Relaxed point defects in Pb2MgO5 (Cmcm)

Each is one defect in a periodic cell, named by the atoms that it adds and removes. Nearby atoms may have rearranged, and its site needn't be the most stable one. Unless it was free, the lattice is the bulk crystal's, which may come from another functional.

Na in place of one Mg atom (Mg9NaO50Pb20, charge -1), loosely relaxed in r2SCAN:
80
Lattice="0 0 -10.4585 0 10.8121 0 10.2932 5.4061 0" pbc="T T T"
O 0.001 7.491 -9.871
Pb 0 1.478 -9.749
O 2.065 2.176 -9.673
Pb 2.063 6.873 -9.745
Pb 6.187 6.86 -9.738
O 4.145 7.565 -9.714
O 8.229 7.581 -9.673
Pb 4.106 12.266 -9.738
Pb 8.231 12.276 -9.743
O 6.15 12.971 -9.713
O 10.292 15.69 -9.274
O 2.048 4.82 -9.227
O 6.145 4.812 -9.222
O 4.143 10.219 -9.223
O 8.234 10.225 -9.228
O -0.001 2.606 -7.845
O 4.115 2.573 -7.845
Mg 6.153 3.346 -7.845
Mg 2.048 3.374 -7.845
O 2.202 7.879 -7.846
O 6.179 7.978 -7.845
Na 0 8.686 -7.847
Mg 4.141 8.752 -7.846
Mg 8.243 8.78 -7.845
O 8.092 13.284 -7.846
O 2.052 4.821 -6.461
O 6.147 4.813 -6.468
O 4.144 10.22 -6.469
O 8.239 10.227 -6.462
O 10.284 15.69 -6.418
O 2.064 2.175 -6.019
Pb 6.187 6.86 -5.954
O 4.145 7.565 -5.979
O 8.229 7.581 -6.018
Pb 4.106 12.267 -5.952
O 6.148 12.97 -5.978
Pb 0 1.477 -5.941
Pb 2.063 6.874 -5.948
Pb 8.229 12.278 -5.948
O -0.001 7.491 -5.821
Pb 6.167 3.937 -4.501
Pb 2.064 3.957 -4.503
Pb 4.126 9.345 -4.502
Pb -0.001 9.373 -4.505
Pb 8.229 9.364 -4.504
O 4.107 3.248 -4.424
O -0.001 3.276 -4.436
O 2.075 8.667 -4.425
O 6.186 8.653 -4.424
O 8.217 14.072 -4.423
O 0.008 0.614 -3.964
O 2.129 5.997 -3.984
O 6.203 5.988 -3.991
O 4.094 11.394 -3.99
O 8.166 11.403 -3.983
Mg 0 2.063 -2.616
O 2.049 2.836 -2.615
Mg 6.187 7.444 -2.617
Mg 2.065 7.461 -2.617
O 0.001 8.247 -2.617
O 4.137 8.226 -2.617
O 8.243 8.241 -2.616
Mg 4.105 12.851 -2.616
Mg 8.228 12.868 -2.617
O 6.154 13.632 -2.616
O 2.134 5.998 -1.251
O 10.292 6.02 -1.268
O 8.172 11.404 -1.251
O 6.206 5.988 -1.243
O 4.095 11.395 -1.243
O 4.106 3.247 -0.807
O -0.001 3.276 -0.795
O 2.076 8.667 -0.809
O 6.185 8.653 -0.809
O 8.217 14.071 -0.809
Pb 6.167 3.939 -0.731
Pb 2.064 3.96 -0.729
Pb 4.126 9.345 -0.731
Pb 0.001 9.372 -0.729
Pb 8.229 9.365 -0.728

Na in place of one Mg atom (Mg9NaO50Pb20, charge +1), loosely relaxed in r2SCAN:
80
Lattice="0 0 -10.4585 0 10.8121 0 10.2932 5.4061 0" pbc="T T T"
O 10.289 12.977 -9.837
Pb 0.007 1.604 -9.674
O 2.072 2.194 -9.673
Pb 6.179 6.849 -9.732
Pb 2.094 6.854 -9.741
O 4.144 7.577 -9.727
Pb 4.106 12.262 -9.737
Pb 8.19 12.253 -9.741
O 6.145 12.981 -9.736
O 8.233 7.557 -9.648
O 8.247 10.21 -9.252
O 2.037 4.818 -9.244
O 6.174 4.807 -9.223
O 4.163 10.219 -9.224
O 0.4 10.64 -8.47
O 4.128 2.572 -7.845
Mg 2.094 3.405 -7.849
Mg 6.146 3.353 -7.845
O 2.2 7.864 -7.839
O 6.166 7.977 -7.846
O 10.291 8.207 -7.847
Mg 4.148 8.76 -7.846
Mg 8.196 8.809 -7.844
O 8.091 13.266 -7.85
Na 10.291 13.977 -7.845
O 9.877 5.238 -7.24
O 6.125 4.812 -6.465
O 4.11 10.215 -6.467
O 2.04 4.806 -6.44
O 8.229 10.221 -6.448
O 2.06 2.153 -6.048
Pb 6.186 6.856 -5.956
Pb 10.289 7.005 -6.024
O 4.148 7.576 -5.956
O 8.223 7.594 -6.02
Pb 4.112 12.256 -5.958
Pb 8.199 12.256 -5.953
O 6.15 12.981 -5.963
Pb 2.101 6.846 -5.947
O 0.003 7.572 -5.854
Pb 2.058 3.937 -4.483
Pb 6.137 3.946 -4.499
Pb 4.149 9.359 -4.496
Pb 8.228 9.352 -4.485
Pb 10.291 14.623 -4.452
O 4.091 3.233 -4.417
O 6.192 8.647 -4.406
O 10.292 8.597 -4.417
O 2.067 8.675 -4.437
O 8.224 14.081 -4.442
O 0.005 0.466 -4.163
O 2.107 5.985 -3.987
O 6.227 5.984 -3.994
O 4.105 11.395 -3.993
O 8.21 11.397 -3.988
Mg 0.001 1.946 -2.619
O 2.028 2.776 -2.617
Mg 2.121 7.422 -2.616
Mg 6.181 7.429 -2.617
O 0.002 8.123 -2.614
O 4.117 8.229 -2.613
O 8.264 8.18 -2.619
Mg 4.109 12.838 -2.616
Mg 8.174 12.826 -2.615
O 6.174 13.631 -2.62
O 2.107 5.993 -1.245
O 6.193 5.987 -1.24
O 4.075 11.393 -1.241
O 8.189 11.391 -1.245
O 0.001 0.468 -1.076
O -0.001 3.194 -0.821
O 4.1 3.242 -0.825
Pb 2.065 3.948 -0.752
O 6.199 8.637 -0.817
O 2.068 8.679 -0.785
Pb 0.002 9.221 -0.775
Pb 8.232 9.34 -0.752
O 8.226 14.08 -0.796
Pb 6.144 3.949 -0.736
Pb 4.154 9.357 -0.732

Na in place of one Mg atom (Mg9NaO50Pb20, charge +3), loosely relaxed in r2SCAN:
80
Lattice="0 0 -10.4585 0 10.8121 0 10.2932 5.4061 0" pbc="T T T"
Pb 2.058 6.888 -9.821
O 6.126 12.974 -9.762
Pb 0.029 1.571 -9.745
Pb 6.128 6.823 -9.711
O 8.239 7.475 -9.655
Pb 8.157 12.181 -9.74
Pb 4.08 12.304 -9.731
O 10.291 12.95 -9.726
O 2.041 2.263 -9.624
O 4.047 7.582 -9.534
O 6.162 4.797 -9.191
O 1.911 4.891 -9.231
O 8.24 10.142 -9.233
O 4.357 10.278 -9.25
O 0.661 10.302 -9.068
O 2.111 8.681 -7.923
O 4.107 2.608 -7.819
Mg 6.102 3.339 -7.819
Mg 2.099 3.465 -7.838
O 6.188 7.977 -7.827
O 10.251 8.014 -7.835
Mg 8.179 8.747 -7.827
Mg 4.27 8.899 -7.847
O 1.465 9.959 -7.81
O 7.95 13.149 -7.833
Na 9.814 14.248 -7.837
O 6.35 4.8 -6.442
O 2.032 4.907 -6.444
O 8.316 10.166 -6.412
O 4.265 10.283 -6.433
O 4.003 7.607 -6.145
O 2.026 2.247 -6.04
Pb 6.09 6.828 -5.97
O 8.205 7.508 -5.987
Pb 1.993 6.942 -5.913
Pb 10.28 7.116 -5.906
Pb 8.149 12.21 -5.928
Pb 4.082 12.316 -5.927
O 6.127 13.002 -5.889
O 10.254 13.102 -5.946
Pb 6.143 3.948 -4.461
O 6.129 8.597 -4.48
Pb 4.122 9.407 -4.493
O 4.07 3.278 -4.422
Pb 2.06 4.013 -4.443
O 10.271 8.639 -4.367
O 2.047 8.705 -4.424
Pb 8.169 9.326 -4.45
O 8.223 14.059 -4.373
Pb 10.263 14.587 -4.321
O 0.005 0.459 -4.2
O 1.927 6.041 -3.982
O 5.921 5.985 -4.007
O 3.971 11.43 -3.979
O 8.116 11.38 -3.972
O 2.016 2.81 -2.616
Mg 2.143 7.429 -2.6
Mg 6.098 7.396 -2.608
Mg 10.287 7.379 -2.605
O 8.184 8.151 -2.617
O 4.114 8.276 -2.621
Mg 8.138 12.794 -2.568
Mg 4.056 12.859 -2.596
O 6.148 13.618 -2.594
O 0.003 8.068 -2.537
O 2.216 5.968 -1.277
O 6.135 5.963 -1.221
O 8.153 11.323 -1.235
O 3.901 11.411 -1.227
O 10.229 5.85 -1.121
O 4.075 3.249 -0.782
O 2.078 8.634 -0.809
O 6.134 8.576 -0.751
O 10.275 8.586 -0.839
Pb 6.144 3.929 -0.711
Pb 2.049 3.96 -0.748
Pb 0.006 9.205 -0.699
Pb 8.192 9.273 -0.727
Pb 4.126 9.394 -0.721
O 8.233 14.036 -0.735

Na in place of one Mg atom (Mg9NaO50Pb20, atomic moments summing to 0.9 μB), loosely relaxed in r2SCAN:
80
Lattice="0 0 -10.4585 0 10.8121 0 10.2932 5.4061 0" pbc="T T T"
Pb 0.001 1.549 -9.772
O 0.001 7.516 -9.837
O 2.062 2.173 -9.689
Pb 2.066 6.869 -9.732
Pb 6.179 6.855 -9.739
O 4.142 7.567 -9.711
O 8.235 7.579 -9.689
Pb 4.117 12.257 -9.741
Pb 8.228 12.274 -9.731
O 6.154 12.973 -9.712
O 10.284 15.758 -9.35
O 2.034 4.816 -9.227
O 6.137 4.811 -9.225
O 4.145 10.215 -9.223
O 8.246 10.222 -9.225
O 0 2.609 -7.844
O 4.103 2.563 -7.846
Mg 2.053 3.374 -7.845
Mg 6.146 3.35 -7.847
O 2.195 7.897 -7.845
O 6.192 7.969 -7.844
Na 0.002 8.761 -7.846
Mg 4.149 8.755 -7.845
Mg 8.238 8.78 -7.843
O 8.099 13.305 -7.848
O 2.042 4.817 -6.463
O 6.141 4.811 -6.468
O 4.148 10.217 -6.467
O 8.251 10.223 -6.459
O 10.287 15.759 -6.344
O 2.059 2.173 -6.001
Pb 2.066 6.87 -5.959
Pb 6.178 6.853 -5.951
O 4.141 7.566 -5.98
O 8.233 7.577 -6.001
Pb 4.113 12.259 -5.951
Pb 8.227 12.281 -5.964
O 6.15 12.974 -5.981
Pb 0 1.548 -5.916
O 0.001 7.515 -5.855
Pb 6.168 3.94 -4.501
Pb 2.086 3.969 -4.502
Pb -0.001 9.298 -4.482
Pb 4.125 9.344 -4.5
Pb 8.208 9.369 -4.5
O 4.112 3.239 -4.424
O 0.001 3.255 -4.437
O 6.181 8.646 -4.421
O 2.07 8.664 -4.424
O 8.221 14.068 -4.424
O 2.13 6 -3.993
O 6.213 5.986 -3.99
O 4.083 11.39 -3.991
O 8.164 11.405 -3.997
O 0.006 0.542 -3.859
Mg 0 2.142 -2.615
O 2.041 2.849 -2.616
Mg 2.09 7.444 -2.617
Mg 6.181 7.438 -2.615
O 0 8.176 -2.618
O 4.132 8.225 -2.616
O 8.253 8.253 -2.613
Mg 4.112 12.844 -2.617
Mg 8.204 12.848 -2.619
O 6.16 13.63 -2.618
O 0.006 0.541 -1.371
O 2.136 6.001 -1.24
O 6.217 5.985 -1.241
O 4.085 11.392 -1.245
O 8.172 11.406 -1.242
O 4.11 3.238 -0.808
O 6.18 8.646 -0.809
O 2.07 8.663 -0.809
O 10.292 8.66 -0.793
O 8.221 14.066 -0.812
Pb 10.292 14.701 -0.753
Pb 6.168 3.938 -0.734
Pb 2.085 3.97 -0.729
Pb 4.125 9.347 -0.733
Pb 8.206 9.375 -0.727

Na in place of one Mg atom (Mg9NaO50Pb20, charge +2, atomic moments summing to 0.8 μB), loosely relaxed in r2SCAN:
80
Lattice="0 0 -10.4585 0 10.8121 0 10.2932 5.4061 0" pbc="T T T"
O -0.001 7.536 -9.874
Pb 2.106 6.847 -9.75
Pb 8.185 12.251 -9.752
Pb 0.002 1.714 -9.73
O 2.068 2.166 -9.65
Pb 6.169 6.853 -9.733
O 4.14 7.588 -9.727
Pb 4.127 12.259 -9.734
O 6.156 12.996 -9.728
O 8.229 7.563 -9.646
O 2.023 4.806 -9.259
O 8.25 10.209 -9.262
O 6.161 4.816 -9.221
O 4.095 10.222 -9.221
O 0.043 10.527 -8.502
O 4.126 2.575 -7.845
Mg 2.121 3.41 -7.847
Mg 6.146 3.359 -7.846
O 2.195 7.853 -7.845
O 6.17 7.982 -7.847
O 10.292 8.183 -7.845
Mg 4.146 8.764 -7.845
Mg 8.172 8.817 -7.846
O 8.093 13.257 -7.848
Na 10.29 13.8 -7.846
O 10.2 15.933 -7.193
O 6.208 4.818 -6.47
O 4.114 10.222 -6.469
O 2.039 4.803 -6.431
O 8.255 10.214 -6.433
O 2.064 2.157 -6.049
Pb 6.166 6.855 -5.959
Pb 10.291 7.119 -5.962
O 4.138 7.588 -5.969
O 8.225 7.572 -6.037
Pb 4.125 12.259 -5.959
O 6.155 12.996 -5.963
Pb 2.106 6.846 -5.941
Pb 8.186 12.254 -5.941
O -0.001 7.539 -5.818
Pb 2.089 3.957 -4.466
Pb 6.147 3.955 -4.499
Pb 4.148 9.361 -4.498
Pb 8.206 9.365 -4.468
O 0.001 3.242 -4.373
O 4.101 3.231 -4.432
O 6.193 8.638 -4.425
O 2.075 8.682 -4.438
Pb 0.001 9.201 -4.422
O 8.22 14.089 -4.429
O 0.001 0.47 -4.2
O 2.14 5.997 -3.981
O 6.157 5.992 -3.997
O 4.111 11.397 -3.997
O 8.152 11.405 -3.98
Mg 0.002 1.974 -2.617
O 2.049 2.774 -2.617
Mg 2.142 7.433 -2.616
Mg 6.16 7.427 -2.617
O 0.004 8.089 -2.616
O 4.124 8.238 -2.616
O 8.246 8.182 -2.619
Mg 4.133 12.832 -2.617
Mg 8.151 12.841 -2.616
O 6.167 13.645 -2.617
O 2.155 5.998 -1.253
O 8.157 11.404 -1.255
O 6.202 5.993 -1.237
O 4.129 11.397 -1.237
O 0.007 0.47 -1.033
O 0 3.241 -0.863
O 4.1 3.231 -0.807
Pb 2.088 3.959 -0.767
O 6.193 8.638 -0.805
O 2.074 8.681 -0.796
Pb 0 9.2 -0.81
Pb 8.206 9.363 -0.769
O 8.218 14.09 -0.797
Pb 6.145 3.958 -0.735
Pb 4.146 9.361 -0.733
